Relaxed structures: P-62m SrAs(10-10) on P21/c As2Se3(010)

2 cells of SrAs(10-10) on 2 of As2Se3(010), with [1-210] along [100]; the film is strained by +4.3% and −2.9% in the plane and −0.6% along its normal. The learned potential PET-MAD placed the film on the substrate, for up to three pairs of terminations. DFT then relaxed up to 6 Å on each side of the interface, with the rest of the substrate held and the rest of the film rigid, and the same atoms of each slab alone.

The interface (88 As, 60 Se and 48 Sr atoms), relaxed in r2SCAN+rVV10:
196
Lattice="8.6126 0 0 -0.1093 12.1222 0 0 0 64.8" pbc="T T F"
Se 2.314 10.37 6.862
Se 6.62 10.37 6.862
Se 2.379 4.961 7.018
Se 6.686 4.961 7.018
As 3.853 12.05 7.712
As 8.16 12.05 7.712
As 3.94 3.297 7.854
As 8.246 3.297 7.854
Se 0.331 7.639 7.911
Se 4.638 7.639 7.911
Se 2.532 1.573 8.851
Se 6.838 1.573 8.851
As 1.745 9.346 8.945
As 6.052 9.346 8.945
As 1.745 6.024 9.064
As 6.051 6.024 9.064
Se 0.171 11.004 9.769
Se 4.478 11.004 9.769
Se 0.216 4.325 9.946
Se 4.523 4.325 9.946
Se 4.123 7.921 11.846
Se 8.43 7.921 11.846
Se 4.177 1.185 12.131
Se 8.484 1.185 12.131
As 2.615 6.195 12.694
As 6.922 6.195 12.694
As 2.608 2.859 12.912
As 6.914 2.859 12.912
Se 1.806 10.65 12.958
Se 6.112 10.65 12.958
Se 4.013 4.589 13.919
Se 8.32 4.589 13.919
As 0.4 8.92 13.965
As 4.707 8.92 13.965
As 0.517 0.134 14.184
As 4.823 0.134 14.184
Se 1.97 7.246 14.746
Se 6.276 7.246 14.746
Se 2.025 1.86 15.031
Se 6.331 1.86 15.031
Se 2.172 10.262 16.837
Se 6.478 10.262 16.837
Se 2.227 4.877 17.122
Se 6.534 4.877 17.122
As 3.68 11.988 17.685
As 7.987 11.988 17.685
As 3.797 3.203 17.903
As 8.103 3.203 17.903
Se 0.184 7.533 17.949
Se 4.49 7.533 17.949
Se 2.392 1.472 18.91
Se 6.698 1.472 18.91
As 1.589 9.264 18.956
As 5.895 9.264 18.956
As 1.582 5.927 19.175
As 5.888 5.927 19.175
Se 0.02 10.938 19.737
Se 4.326 10.938 19.737
Se 0.074 4.201 20.022
Se 4.38 4.201 20.022
Se 4.123 7.921 21.828
Se 8.43 7.921 21.828
Se 4.177 1.185 22.113
Se 8.484 1.185 22.113
As 2.615 6.195 22.676
As 6.922 6.195 22.676
As 2.608 2.859 22.894
As 6.914 2.859 22.894
Se 1.806 10.65 22.94
Se 6.112 10.65 22.94
Se 4.013 4.589 23.901
Se 8.32 4.589 23.901
As 0.4 8.92 23.947
As 4.707 8.92 23.947
As 0.517 0.134 24.165
As 4.823 0.134 24.165
Se 1.97 7.246 24.728
Se 6.276 7.246 24.728
Se 2.025 1.86 25.013
Se 6.331 1.86 25.013
Se 6.806 10.18 26.778
Se 2.033 10.396 26.896
As 8.484 11.609 27.145
Se 6.506 4.616 27.246
Se 2.476 4.827 27.178
As 3.609 11.848 27.984
As 7.792 2.726 28.106
As 3.937 3.295 28.321
Se 8.451 7.398 28.313
Se 4.704 7.396 28.436
Se 2.351 1.445 28.947
As 6.558 6.024 29.175
As 1.623 5.843 29.264
As 5.877 9.286 29.382
Se 6.496 1.59 29.775
Se 0.321 3.937 29.91
As 1.191 9.076 29.919
Se 0.163 11.226 29.933
Se 4.032 10.566 30.215
Se 3.96 4.281 30.567
Sr 3.776 7.283 31.653
Sr 3.778 1.357 31.848
Sr 6.755 4.112 31.957
Sr 6.726 10.485 32.068
As 0.881 6.107 32.243
As 0.734 8.535 32.208
As 0.966 0.018 32.498
As 0.921 2.329 32.569
As 5.112 5.546 34.316
As 5.065 9.037 34.342
As 5.106 3.019 34.412
Sr 2.223 4.321 34.422
As 5.011 11.579 34.405
Sr 7.696 7.254 34.493
Sr 2.184 10.271 34.473
Sr 7.664 1.231 34.636
Sr 3.774 1.234 36.648
Sr 3.719 7.296 36.648
As 0.826 2.506 36.783
As 0.823 6.019 36.787
As 0.771 8.567 36.783
As 0.768 12.08 36.787
Sr 6.649 4.264 36.919
Sr 6.594 10.325 36.919
Sr 2.343 4.266 39.025
Sr 2.289 10.327 39.025
As 5.133 2.505 39.157
As 5.13 6.018 39.156
As 5.078 8.566 39.157
As 5.075 12.079 39.156
Sr 8.08 1.233 39.293
Sr 8.026 7.294 39.293
Sr 3.531 1.221 41.526
As 0.84 3.011 41.525
Sr 6.42 4.259 41.527
As 0.792 5.504 41.525
Sr 3.477 7.282 41.526
As 0.785 9.072 41.525
Sr 6.366 10.32 41.527
As 0.737 11.565 41.525
Sr 8.08 1.234 43.758
Sr 8.025 7.296 43.758
As 5.132 2.506 43.893
As 5.129 6.019 43.897
As 5.077 8.567 43.893
As 5.075 12.08 43.897
Sr 2.342 4.264 44.029
Sr 2.287 10.325 44.029
Sr 6.65 4.266 46.135
Sr 6.595 10.327 46.135
As 0.826 2.505 46.267
As 0.824 6.018 46.265
As 0.772 8.566 46.267
As 0.769 12.079 46.265
Sr 3.774 1.233 46.403
Sr 3.719 7.294 46.403
Sr 7.838 1.221 48.636
As 5.146 3.011 48.635
Sr 2.114 4.259 48.637
As 5.098 5.504 48.635
Sr 7.783 7.282 48.636
As 5.092 9.072 48.635
Sr 2.06 10.32 48.637
As 5.043 11.565 48.635
Sr 3.774 1.234 50.867
Sr 3.719 7.296 50.867
As 0.826 2.506 51.003
As 0.823 6.019 51.007
As 0.771 8.567 51.003
As 0.768 12.08 51.007
Sr 6.649 4.264 51.139
Sr 6.594 10.325 51.139
Sr 2.343 4.266 53.245
Sr 2.289 10.327 53.245
As 5.133 2.505 53.377
As 5.13 6.018 53.375
As 5.078 8.566 53.377
As 5.075 12.079 53.375
Sr 8.08 1.233 53.513
Sr 8.026 7.294 53.513
Sr 3.501 1.226 55.663
Sr 6.403 4.26 55.724
Sr 3.447 7.287 55.663
Sr 6.348 10.321 55.724
As 0.813 3.003 55.849
As 0.758 9.064 55.849
As 0.789 5.514 55.855
As 0.734 11.575 55.855
Sr 7.84 1.23 57.898
Sr 7.785 7.291 57.898
As 5.12 2.472 57.983
As 5.085 6.046 57.979
As 5.065 8.533 57.983
As 5.031 12.107 57.979
Sr 2.709 4.248 58.085
Sr 2.654 10.309 58.085

The strained slab of P-62m SrAs(10-10) alone (48 As and 48 Sr atoms), relaxed in r2SCAN+rVV10:
96
Lattice="8.6126 0 0 -0.1093 12.1222 0 0 0 40.32" pbc="T T F"
As 0.953 0.036 7.226
As 0.932 2.554 7.199
Sr 7.147 4.316 7.158
As 0.898 6.097 7.226
As 0.877 8.615 7.199
Sr 7.092 10.377 7.158
Sr 3.625 1.301 7.366
Sr 3.57 7.362 7.366
As 5.246 3.072 9.409
As 5.222 5.585 9.398
As 5.191 9.133 9.409
As 5.167 11.646 9.398
Sr 7.964 1.295 9.545
Sr 2.191 4.327 9.489
Sr 7.91 7.356 9.545
Sr 2.136 10.388 9.489
Sr 3.891 1.302 11.729
Sr 3.836 7.363 11.729
As 0.995 0.025 11.868
As 0.943 2.573 11.864
As 0.941 6.086 11.868
As 0.888 8.634 11.864
Sr 6.766 4.331 12
Sr 6.711 10.392 12
Sr 2.461 4.333 14.106
Sr 2.406 10.394 14.106
As 5.302 0.024 14.237
As 5.25 2.572 14.238
As 5.247 6.085 14.237
As 5.195 8.633 14.238
Sr 8.198 1.3 14.374
Sr 8.143 7.361 14.374
Sr 3.649 1.288 16.607
As 0.957 3.078 16.606
Sr 6.538 4.326 16.608
As 0.909 5.571 16.606
Sr 3.594 7.349 16.607
As 0.903 9.139 16.606
Sr 6.483 10.387 16.608
As 0.855 11.632 16.606
Sr 8.197 1.302 18.838
Sr 8.143 7.363 18.838
As 5.301 0.025 18.978
As 5.249 2.573 18.974
As 5.247 6.086 18.978
As 5.194 8.634 18.974
Sr 2.46 4.331 19.11
Sr 2.405 10.392 19.11
Sr 6.767 4.333 21.216
Sr 6.712 10.394 21.216
As 0.996 0.024 21.346
As 0.944 2.572 21.348
As 0.941 6.085 21.346
As 0.889 8.633 21.348
Sr 3.891 1.3 21.484
Sr 3.837 7.361 21.484
Sr 7.955 1.288 23.717
As 5.264 3.078 23.716
Sr 2.232 4.326 23.718
As 5.216 5.571 23.716
Sr 7.9 7.349 23.717
As 5.209 9.139 23.716
Sr 2.177 10.387 23.718
As 5.161 11.632 23.716
Sr 3.891 1.302 25.948
Sr 3.836 7.363 25.948
As 0.995 0.025 26.088
As 0.943 2.573 26.084
As 0.941 6.086 26.088
As 0.888 8.634 26.084
Sr 6.766 4.331 26.22
Sr 6.711 10.392 26.22
Sr 2.461 4.333 28.325
Sr 2.406 10.394 28.325
As 5.302 0.024 28.456
As 5.25 2.572 28.458
As 5.247 6.085 28.456
As 5.195 8.633 28.458
Sr 8.198 1.3 28.594
Sr 8.143 7.361 28.594
Sr 3.619 1.293 30.744
Sr 3.564 7.354 30.744
Sr 6.521 4.327 30.806
Sr 6.466 10.388 30.806
As 0.931 3.07 30.93
As 0.906 5.581 30.937
As 0.876 9.131 30.93
As 0.852 11.642 30.937
Sr 7.957 1.297 32.979
Sr 7.902 7.358 32.979
As 5.257 0.051 33.06
As 5.237 2.539 33.064
As 5.203 6.113 33.06
As 5.183 8.6 33.064
Sr 2.827 4.315 33.166
Sr 2.772 10.376 33.166
